Relaxed structures: Pm-3n V3Sb(111) on P-3m1 ZrTe2(0001)

1 cell of V3Sb(111) on 3 of ZrTe2(0001), with [10-1] along [1-100]; the film is strained by −0.3% and −0.3% in the plane and +0.4% along its normal. The learned potential PET-MAD placed the film on the substrate, for up to three pairs of terminations. DFT then relaxed up to 6 Å on each side of the interface, with the rest of the substrate held and the rest of the film rigid, and the same atoms of each slab alone.

The interface (9 Sb, 12 Te, 27 V and 6 Zr atoms), relaxed in r2SCAN+rVV10:
54
Lattice="0 6.9083 0 -5.9828 -3.4541 0 0 0 38.4" pbc="T T F"
Te -2.001 1.147 7.317
Te -3.995 4.601 7.317
Te -0.006 4.601 7.317
Zr -4.002 -0.015 9.085
Zr -2.007 3.439 9.085
Zr -0.013 6.893 9.085
Te -2.006 -1.155 10.848
Te -4 2.299 10.848
Te -0.012 2.299 10.848
Te -4 -2.29 14.019
Te -2.003 1.16 14.026
Te -0.015 4.612 14.003
Zr -0.038 -0.006 15.751
Zr -3.994 0.051 15.755
Zr -1.986 3.44 15.758
Te -5.837 -1.149 17.602
Te -4.076 2.458 17.608
Te -2.095 5.635 17.604
V -3.664 0.25 19.095
V -0.388 0.187 19.095
V -1.971 3.06 19.092
Sb -0.013 4.619 20.019
V -5.443 -1.481 20.392
V -2.578 -1.442 20.392
V -3.978 2.964 20.394
Sb -2.005 1.166 21.115
V -4.432 0.269 21.923
V -1.571 3.716 21.926
V -0.013 6.421 21.923
Sb -3.999 -2.287 22.594
V -2.008 -0.556 23.272
V -3.496 2.031 23.271
V -0.51 2.026 23.27
Sb -0.01 4.621 23.99
V -5.49 -3.149 24.703
V -3.999 -0.565 24.703
V -2.506 3.759 24.703
Sb -2.004 1.167 25.413
V -4.468 2.041 26.084
V -0.016 2.866 26.086
V -1.527 5.504 26.084
Sb -3.998 -2.287 26.838
V -3.475 0.32 27.546
V -0.534 0.319 27.546
V -2.004 2.866 27.545
Sb -0.009 4.623 28.08
V -5.465 -1.338 28.971
V -4.087 2.881 28.978
V -2.443 5.421 28.973
Sb -2.003 1.171 29.771
V -4.618 0.375 30.217
V -1.382 3.834 30.22
V -0.001 6.21 30.219
Sb -3.995 -2.276 31.137

The strained slab of Pm-3n V3Sb(111) alone (9 Sb and 27 V atoms), relaxed in r2SCAN+rVV10:
36
Lattice="0 6.9083 0 -5.9828 -3.4541 0 0 0 25.6" pbc="T T F"
V -0.8 0.306 6.819
V -3.341 0.561 6.818
V -1.851 2.632 6.817
Sb -0.003 4.623 7.174
V -5.553 -1.513 8.068
V -2.547 -1.312 8.065
V -3.872 2.887 8.068
Sb -1.996 1.169 9.012
V -4.517 0.304 9.418
V -5.969 2.873 9.416
V -1.484 3.782 9.418
Sb -3.99 -2.285 10.185
V -1.996 -0.606 10.948
V -3.535 2.058 10.948
V -0.459 2.061 10.948
Sb -0.002 4.624 11.597
V -5.482 -3.146 12.318
V -3.991 -0.562 12.319
V -2.498 3.762 12.318
Sb -1.996 1.17 13.028
V -4.46 2.043 13.699
V -0.008 2.869 13.701
V -1.519 5.506 13.699
Sb -3.99 -2.285 14.453
V -3.467 0.322 15.162
V -0.526 0.322 15.162
V -1.996 2.868 15.16
Sb -0.001 4.626 15.695
V -5.457 -1.335 16.586
V -4.079 2.884 16.593
V -2.435 5.423 16.588
Sb -1.995 1.173 17.386
V -4.61 0.378 17.833
V -5.976 2.758 17.834
V -1.374 3.837 17.835
Sb -3.987 -2.273 18.753

The interface (9 Sb, 12 Te, 27 V and 6 Zr atoms), relaxed in r2SCAN+rVV10:
54
Lattice="0 6.9083 0 -5.9828 -3.4541 0 0 0 38.4" pbc="T T F"
Te -2.001 1.147 7.097
Te -3.995 4.601 7.097
Te -0.006 4.601 7.097
Zr -4.002 -0.015 8.865
Zr -2.007 3.439 8.865
Zr -0.013 6.893 8.865
Te -2.006 -1.155 10.628
Te -4 2.299 10.628
Te -0.012 2.299 10.628
Te -2.006 1.141 13.847
Te -3.998 4.597 13.843
Te -0.013 4.597 13.821
Zr -4.024 0.009 15.569
Zr -1.98 3.453 15.569
Zr -0.014 6.875 15.568
Te -5.961 -1.241 17.408
Te -2.094 -1.151 17.405
Te -3.948 2.366 17.405
Sb -0.014 4.595 19.68
V -5.372 -1.617 20.179
V -2.714 -1.476 20.176
V -3.929 3.064 20.175
Sb -2.011 1.145 20.79
V -4.51 0.172 21.626
V -5.901 2.915 21.625
V -1.597 3.795 21.624
Sb -4.003 4.596 22.42
V -2.009 -0.57 22.979
V -3.493 1.998 22.979
V -0.525 1.999 22.978
Sb -0.015 4.596 23.708
V -5.531 -3.185 24.438
V -3.996 -0.552 24.437
V -2.483 3.71 24.437
Sb -2.009 1.143 25.128
V -4.506 2.004 25.838
V -0.015 2.873 25.838
V -1.506 5.458 25.838
Sb -4.004 -2.312 26.543
V -3.541 0.251 27.196
V -0.473 0.263 27.199
V -2.016 2.914 27.196
Sb -0.016 4.596 27.963
V -5.452 -1.455 28.725
V -4.023 2.915 28.724
V -2.54 5.423 28.726
Sb -2.011 1.143 29.139
V -4.441 0.356 30.1
V -1.482 3.641 30.098
V -0.113 6.342 30.098
Sb -4.009 -2.312 31.005
V -2.045 -0.395 31.294
V -3.342 1.925 31.295
V -0.674 1.891 31.298

The strained slab of Pm-3n V3Sb(111) alone (9 Sb and 27 V atoms), relaxed in r2SCAN+rVV10:
36
Lattice="0 6.9083 0 -5.9828 -3.4541 0 0 0 25.6" pbc="T T F"
Sb -0.015 4.593 6.89
V -5.363 -1.6 7.768
V -2.703 -1.488 7.774
V -3.944 3.057 7.772
Sb -2.008 1.144 8.23
V -4.531 0.17 9.034
V -5.888 2.897 9.032
V -1.591 3.816 9.031
Sb -4.004 -2.312 9.939
V -2.008 -0.571 10.422
V -3.495 1.998 10.422
V -0.527 2.001 10.424
Sb -0.016 4.596 11.152
V -5.544 -3.193 11.902
V -3.997 -0.539 11.902
V -2.472 3.704 11.903
Sb -2.011 1.142 12.582
V -4.507 2.004 13.291
V -0.016 2.873 13.291
V -1.508 5.458 13.292
Sb -4.005 -2.312 13.996
V -3.543 0.251 14.65
V -2.017 2.913 14.65
V -0.474 0.263 14.652
Sb -0.017 4.596 15.417
V -5.454 -1.455 16.178
V -4.024 2.915 16.178
V -2.541 5.423 16.179
Sb -2.012 1.143 16.592
V -4.443 0.355 17.554
V -1.483 3.641 17.552
V -0.115 6.342 17.551
Sb -4.01 -2.313 18.458
V -2.046 -0.395 18.748
V -3.344 1.924 18.749
V -0.675 1.891 18.751
